Relaxed structures: amorphous Bi70Nb15Zr6Te9 oxide

A learned potential made each cell by melting and quenching, and DFT then relaxed it at 0 K.

A cell of the glass, with its volume free (Bi25Nb5O62Te4Zr2), relaxed in r2SCAN+rVV10:
98
Lattice="11.8415 0 0 0 11.8415 0 0 0 11.8415" pbc="T T T"
Bi 0.954 2.424 0.033
O 1.171 6.699 0.132
O 1.544 9.366 0.235
O 2.894 3.355 0.349
O 10.562 8.005 0.327
O 3.446 11.815 0.59
Bi 8.628 8.895 0.968
Bi 7.719 2.71 1.349
O 0.028 3.792 1.275
O 6.252 4.423 1.253
O 3.659 5.732 1.304
Bi 2.663 7.893 1.423
O 10.053 1.45 1.715
O 5.035 8.852 1.654
Bi 10.902 6.176 1.776
O 10.016 10.269 1.853
O 1.337 1.26 1.991
Bi 4.369 3.925 2.202
Te 2.995 0.423 2.379
O 9.021 3.827 2.647
O 0.553 7.4 2.682
O 9.398 7.462 2.808
Nb 9.689 11.82 2.862
O 2.414 10.617 3.04
O 6.386 2.709 3.123
Bi 11.108 2.938 3.114
O 7.366 9.285 3.127
O 7.944 0.476 3.169
O 5.279 11.27 3.186
Te 5.517 9.439 3.375
O 11.447 5.167 3.666
Bi 0.324 9.593 3.715
O 11.05 0.606 4.036
Bi 7.446 4.691 4.009
O 4.966 5.342 4.049
O 2.011 8.231 4.482
Zr 0.742 6.483 4.641
O 9.834 10.348 4.573
Bi 6.542 1.201 4.719
Bi 8.999 8.237 4.736
O 2.337 5.209 4.862
O 11.161 8.03 5.101
O 3.979 3.044 5.33
O 8.9 5.827 5.256
O 7.223 3.279 5.603
Te 4.014 4.871 5.598
O 0.779 10.38 5.826
O 8.504 0.912 5.908
Bi 2.829 9.542 5.947
O 10.006 3.457 6.022
Bi 10.667 11.606 6.174
O 11.784 5.852 6.445
Nb 9.943 5.314 6.777
O 5.38 0.231 6.869
Bi 3.055 1.514 6.987
Nb 8.663 2.474 6.976
O 2.481 7.836 7.172
O 9.578 7.08 7.519
Bi 11.413 8.229 7.593
O 4.647 9.459 7.575
O 10.046 9.968 7.565
O 1.22 2.183 7.761
O 8.511 4.593 8.001
O 7.05 2.433 8.158
Bi 1.143 4.296 8.186
O 4.044 2.942 8.347
O 9.553 1.623 8.357
Nb 5.258 11.028 8.35
O 10.906 4.484 8.477
O 3.432 0.219 8.718
O 7.055 10.367 8.733
Bi 5.969 4.388 8.824
Bi 7.249 8.106 8.918
Te 3.323 7.8 9.011
O 2.357 6.19 9.276
O 1.838 8.92 9.465
O 11.539 7.174 9.585
Bi 9.403 10.607 9.657
O 8.998 8.56 9.94
Bi 7.838 1.663 9.99
Bi 9.41 5.189 9.984
O 7.196 5.96 10.031
O 5.755 0.375 10.086
O 4.179 10.053 10.173
Bi 4.183 1.916 10.274
O 1.262 4.054 10.33
O 11.434 9.967 10.3
O 6.087 2.996 10.488
O 4.573 5.139 10.456
Bi 2.219 10.818 10.589
O 6.319 8.478 10.808
O 8.812 3.402 10.962
Nb 0.137 8.273 10.987
Zr 2.633 5.346 11.223
O 3.623 7.42 11.287
Bi 5.786 10.451 11.647
O 8.078 10.717 11.657
Bi 5.683 6.469 11.79

A cell of the glass, with its volume free (Bi26Nb6O64Te3Zr2), relaxed in r2SCAN+rVV10:
101
Lattice="11.7664 0 0 0 11.7664 0 0 0 11.7664" pbc="T T T"
O 9.666 6.745 0.121
O 3.934 1.012 0.202
O 6.495 1.314 0.199
Bi 1.215 1.077 0.297
Bi 8.414 8.374 0.254
Nb 5.42 5.702 0.366
Zr 0.459 9.587 0.507
Bi 8.8 4.76 0.634
O 8.885 2.439 0.743
O 5.229 10.514 1.241
O 8.692 11.635 1.206
O 1.366 4.939 1.414
O 1.872 10.971 1.397
Bi 2.323 6.824 1.454
O 6.877 5.141 1.723
O 11.391 0.599 1.787
Zr 5.343 0.737 1.91
Te 3.203 3.565 1.965
O 1.843 2.285 2.068
O 4.724 6.423 2.176
O 7.921 7.781 2.387
O 9.853 4.767 2.465
O 0.051 9.317 2.505
Bi 9.374 1.29 2.729
O 4.519 2.406 2.745
O 7.098 1.025 3.008
Bi 3.953 9.664 2.978
Bi 0.116 4.236 3.167
Bi 6.468 6.511 3.41
Bi 7.401 9.828 3.353
Bi 0.518 11.23 3.379
O 4.649 11.525 3.648
O 2.76 4.28 3.662
Bi 10.486 7.665 3.788
O 5.651 8.646 3.838
O 10.073 11.366 3.989
O 0.409 6.136 4.083
O 8.672 8.914 4.798
O 2.461 9.417 4.778
Bi 6.418 1.193 5.119
O 1.159 2.208 5.056
Bi 8.504 4.396 5.145
Bi 3.28 6.238 5.322
O 7.036 10.932 5.316
O 9.656 6.302 5.367
O 11.392 8.756 5.447
Bi 3.181 2.827 5.478
O 10.528 3.751 5.503
O 4.833 4.658 5.589
O 8.503 1.328 5.782
Bi 9.142 10.873 5.973
O 7.271 6.027 6.191
Nb 1.309 9.253 6.184
Bi 11.368 1.867 6.425
O 2.233 4.657 6.359
Bi 11.687 5.544 6.563
O 0.971 11.136 6.596
O 1.733 7.372 6.673
O 7.576 3.462 6.893
Bi 8.602 7.496 7.033
O 4.354 6.887 7.099
O 6.16 1.097 7.495
Bi 5.76 5.177 7.514
O 3.095 2.564 7.711
O 0.296 3.47 7.73
Nb 7.992 1.836 7.937
O 2.353 9.507 7.896
O 6.777 9.735 7.882
Bi 4.972 10.994 7.863
O 10.023 6.181 8.073
O 8.736 0.116 8.159
O 9.755 2.588 8.408
Nb 2.22 3.985 8.548
O 11.563 9.642 8.491
O 0.267 0.954 8.582
O 6.846 7.079 8.555
Nb 1.253 11.121 8.634
Bi 2.928 7.372 8.687
O 1.063 5.727 8.752
O 3.664 5.028 9.01
O 2.963 11.701 9.242
O 4.635 8.929 9.303
Te 6.599 8.704 9.464
O 8.842 8.669 9.518
Nb 11.228 2.852 9.625
O 7.347 2.298 9.694
Bi 10.026 10.483 9.668
Bi 11.075 6.555 9.925
O 5.546 11.482 9.904
O 1.419 3.119 10.068
Bi 5.194 2.078 10.285
O 10.674 4.475 10.443
O 0.816 10.839 10.619
O 10.845 1.598 10.898
Bi 3.925 10.695 11.11
O 5.481 4.024 11.358
O 6.588 6.876 11.35
Te 8.324 1.001 11.462
O 3.651 6.307 11.654
O 1.221 7.872 11.698
O 10.354 9.472 11.692

A cell of the glass, with its volume free (Bi25Nb5O62Te3Zr3), relaxed in r2SCAN+rVV10:
98
Lattice="11.7257 0 0 0 11.7257 0 0 0 11.7257" pbc="T T T"
O 11.455 0.278 0.029
O 7.906 1.429 0.337
O 1.524 2.415 0.474
O 4.927 2.528 0.53
O 10.307 2.658 0.584
O 7.343 7.033 1.036
O 1.479 8.428 1.069
O 4.731 8.055 1.206
O 9.304 5.356 1.332
Nb 3.262 2.595 1.414
O 6.62 9.614 1.501
Bi 8.516 3.08 1.781
Bi 11.61 1.511 1.899
Bi 4.472 5.636 1.979
Bi 8.302 11.295 1.954
O 10.462 10.48 2.153
O 3.219 1.072 2.375
Te 4.948 9.771 2.413
Bi 0.843 6.881 2.622
O 10.276 7.854 2.557
O 9.498 1.49 2.848
O 11.704 3.7 2.773
O 3.469 3.851 2.758
Bi 8.575 6.597 2.871
O 5.919 11.478 2.911
O 3.088 6.713 3.144
O 6.687 2.496 3.833
O 5.629 5.623 3.77
Nb 10.407 9.509 3.837
O 0.631 8.606 3.889
O 5.436 8.779 3.913
O 9.184 4.405 4.046
O 8.693 10.468 4.07
Bi 5.145 1.146 4.3
Te 11.009 3.999 4.474
O 11.578 5.772 4.671
Bi 1.877 10.071 4.84
Zr 4.511 7.031 4.882
O 11.407 10.758 4.875
O 9.493 8.332 5.13
Bi 6.762 4.076 5.351
O 3.046 8.35 5.396
Bi 8.787 0.853 5.633
O 6.566 0.189 5.691
Bi 7.496 9.371 5.899
O 6.101 7.169 6.093
O 5.037 3.062 6.224
O 3.494 5.841 6.178
Bi 9.755 6.607 6.612
O 1.348 9.628 6.811
O 7.683 2.414 6.864
O 8.738 10.854 6.962
Bi 2.018 7.611 7.218
O 10.454 1.227 7.254
Bi 3.466 4.078 7.34
O 10.362 4.092 7.266
O 7.784 5.238 7.472
O 8.35 8.031 7.548
Bi 11.222 10.846 7.532
Bi 6.052 1.183 7.729
Bi 0.252 2.678 7.679
O 11.295 7.289 7.882
O 6.12 9.647 8.049
O 1.143 0.484 8.202
Bi 6.507 6.874 8.183
O 3.624 8.547 8.244
O 4.894 5.006 8.531
Bi 8.723 3.773 8.656
O 1.374 4.986 9.078
O 4.14 11.481 9.126
O 7.432 0.399 9.297
Nb 4.683 9.644 9.27
Bi 8.256 10.032 9.365
O 2.741 2.621 9.57
O 10.488 10.696 9.594
O 5.981 2.507 9.65
O 9.825 5.406 9.656
Zr 11.584 6.455 9.748
O 11.668 2.67 9.801
Bi 2.246 0.592 9.98
O 1.304 7.96 9.988
O 5.044 7.777 10.344
O 7.673 7.775 10.364
Bi 5.318 4.314 10.54
O 7.417 4.879 10.514
Bi 10.033 1.303 10.576
Nb 1.481 3.957 10.737
O 6.158 10.035 10.697
O 3.213 9.684 10.908
O 10.367 7.544 11.007
Bi 6.1 0.854 11.081
Zr 8.782 6.25 11.259
Te 2.641 7.952 11.364
O 0.413 5.291 11.455
O 8.852 10.306 11.633
O 3.006 4.452 11.718
Nb 6.315 8.322 11.655
Bi 10.935 9.744 11.693

A cell of the glass, with its volume free (Bi26Nb6O64Te3Zr2), relaxed in r2SCAN+rVV10:
101
Lattice="11.8165 0 0 0 11.8165 0 0 0 11.8165" pbc="T T T"
O 11.065 11.377 0.172
O 11.314 6.236 0.25
O 0.87 3.303 0.407
Nb 5.421 4.822 0.512
Bi 7.558 7.73 0.696
Bi 11.094 1.841 0.789
O 3.583 5.004 0.751
O 8.449 1.009 0.851
Bi 3.895 8.203 0.928
O 5.642 2.984 1.03
O 8.515 9.85 1.174
Bi 2.857 2.847 1.274
Bi 1.076 10.664 1.437
O 3.294 10.196 1.52
O 5.874 8.904 1.658
O 6.785 5.27 1.805
Te 0.03 6.958 1.943
O 0.825 0.964 2.122
Nb 8.726 11.453 2.08
Bi 4.815 11.541 2.172
O 10.126 7.432 2.449
Bi 7.645 3.534 2.74
O 0.224 5.276 2.779
O 3.156 7.625 2.813
O 3.374 1.081 3.04
O 10.257 2.637 3.095
O 10.235 11.559 3.137
O 3.968 3.836 3.267
O 7.326 11.606 3.284
O 9.133 4.873 3.523
Bi 6.679 9.261 3.79
O 1.689 10.665 3.82
O 4.81 10.192 4.002
Zr 1.416 0.826 4.122
Nb 11.037 3.979 4.106
O 1.037 3.148 4.231
Bi 2.729 5.281 4.201
O 6.015 7.207 4.156
O 0.869 7.797 4.339
Bi 9.049 6.804 4.407
Bi 2.922 8.97 4.47
O 6.631 3.6 4.569
Bi 4.505 2.372 4.807
O 10.8 5.887 5.136
Bi 9.765 0.913 5.151
O 3.966 6.599 5.545
O 0.001 0.666 5.556
O 2.755 1.132 5.704
O 10.669 3.325 5.785
O 3.249 3.841 5.922
O 7.673 5.912 5.952
Nb 5.986 6.97 6.027
Nb 0.259 7.241 5.969
O 7.079 8.584 6.135
O 1.224 5.477 6.291
O 10.573 8.256 6.345
O 8.93 11.146 6.446
Zr 7.127 3.923 6.548
O 8.297 2.253 6.713
Bi 1.236 3.3 6.707
O 5.579 2.637 6.994
O 1.739 8.005 6.983
O 4.646 10.84 7.246
O 5.681 5.383 7.344
Bi 2.629 11.438 7.292
Bi 6.787 0.643 7.52
O 4.934 7.877 7.494
Bi 8.84 9.337 7.465
Bi 3.149 6.404 7.595
O 8.058 4.407 8.382
O 2.786 1.313 8.6
O 7.135 10.443 8.629
Bi 4.161 3.064 8.75
O 1.883 4.113 8.708
Bi 9.56 2.787 8.798
Bi 5.042 9.489 8.918
O 8.058 1.25 9.231
O 5.345 1.267 9.344
Bi 6.918 5.887 9.409
O 0.672 6.826 9.401
O 9.917 10.336 9.427
O 3.132 10.695 9.486
O 3.203 7.851 9.588
Te 1.439 8.497 9.749
Bi 11.667 11.523 9.974
O 10.976 1.626 10.214
O 10.91 4.519 10.17
Nb 3.487 0.488 10.535
O 5.934 4.216 10.459
Bi 1.2 4.955 10.578
O 7.467 8.637 10.6
Bi 8.153 10.648 10.578
O 8.717 3.322 10.842
O 3.468 2.425 10.919
O 8.647 6.106 10.919
Bi 6.81 1.955 11.038
O 1.96 0.167 11.596
O 5.814 6.612 11.595
O 1.466 8.662 11.629
O 4.927 11.79 11.585
Te 9.768 4.802 11.661

A cell of the glass, with its volume free (Bi25Nb5O62Te4Zr2), relaxed in r2SCAN+rVV10:
98
Lattice="11.6953 0 0 0 11.6953 0 0 0 11.6953" pbc="T T T"
O 10.44 6.357 0.027
Bi 6.907 11.693 0.129
Bi 3.992 3.349 0.324
O 5.96 4.043 0.352
O 10.839 1.007 1.065
Te 3.201 10.675 1.054
O 1.107 5.347 1.214
O 8.793 4.415 1.335
Nb 11.011 4.888 1.333
Nb 7.156 5.304 1.318
Bi 2.792 7.002 1.254
O 7.077 1.724 1.574
O 9.502 8.825 1.575
Te 10.33 10.712 1.629
O 5.257 6.33 2.025
O 0.824 8.026 1.965
O 3.672 9.196 2.114
O 1.728 11.179 2.17
O 7.714 6.908 2.289
O 8.716 11.43 2.278
Bi 0.935 1.613 2.549
Bi 9.153 2.015 2.464
O 3.978 3.491 2.46
O 11.211 3.431 2.554
Bi 6.049 8.295 2.873
O 10.466 6.01 2.991
O 6.64 4.198 3.077
Bi 5.864 2.186 3.309
O 2.881 6.336 3.291
Zr 9.385 7.756 3.365
O 10.988 0.716 3.614
Bi 4.697 5.23 3.822
Bi 1.045 9.01 3.836
O 10.648 9.131 4.13
O 7.779 8.776 4.217
Bi 1.109 5.343 4.271
O 7.847 1.947 4.376
O 5.422 7.347 4.665
O 1.498 1.431 4.763
Te 9.38 4.764 4.767
O 8.715 6.479 5.019
Bi 8.254 10.779 5.026
O 6.139 11.103 4.988
O 1.048 7.284 5.085
Te 11.658 0.662 5.566
O 5.716 2.719 5.745
O 10.634 2.198 5.818
O 10.946 5.011 5.757
O 2.4 4.92 5.953
Nb 7.463 2.428 6.268
O 8.383 4.101 6.345
Bi 4.52 10.967 6.37
Bi 6.609 7.647 6.536
O 8.319 0.724 6.556
Bi 3.077 6.919 6.661
O 4.958 8.928 7.118
O 8.266 9.876 7.089
O 5.29 6.088 7.323
Bi 0.029 3.428 7.411
O 0.699 1.027 7.484
O 3.707 1.281 7.471
Bi 3.9 3.509 7.457
O 1.687 8.221 7.799
Bi 10.388 9.339 8.029
O 7.043 2.014 8.146
O 5.779 11.162 8.08
Zr 7.805 11.679 8.4
O 3.013 5.728 8.567
O 9.821 11.267 8.705
O 2.14 3.118 8.843
O 11.486 5.402 8.763
O 3.315 10.411 8.816
Bi 2.273 0.912 8.922
O 10.214 2.882 8.866
O 6.499 8.061 9.242
O 4.979 3.74 9.366
Nb 2.081 8.979 9.415
Nb 5.272 9.645 9.351
O 0.401 9.869 9.48
Bi 5.016 6.124 9.589
O 9.647 8.129 9.63
O 3.952 8.137 9.685
Bi 9.817 4.823 9.902
O 7.215 10.337 9.901
Bi 6.855 2.987 10.124
Bi 1.568 5.161 10.098
Bi 10.508 0.855 10.36
O 8.345 1.06 10.421
O 1.447 7.385 10.565
O 5.651 1.403 10.823
Bi 7.947 8.33 10.886
O 5.006 10.155 11.121
O 7.32 6.182 11.317
O 10.918 3.777 11.421
O 3.539 5.33 11.417
O 2.154 9.825 11.472
O 9.84 10.667 11.472
Bi 11.38 8.271 11.626
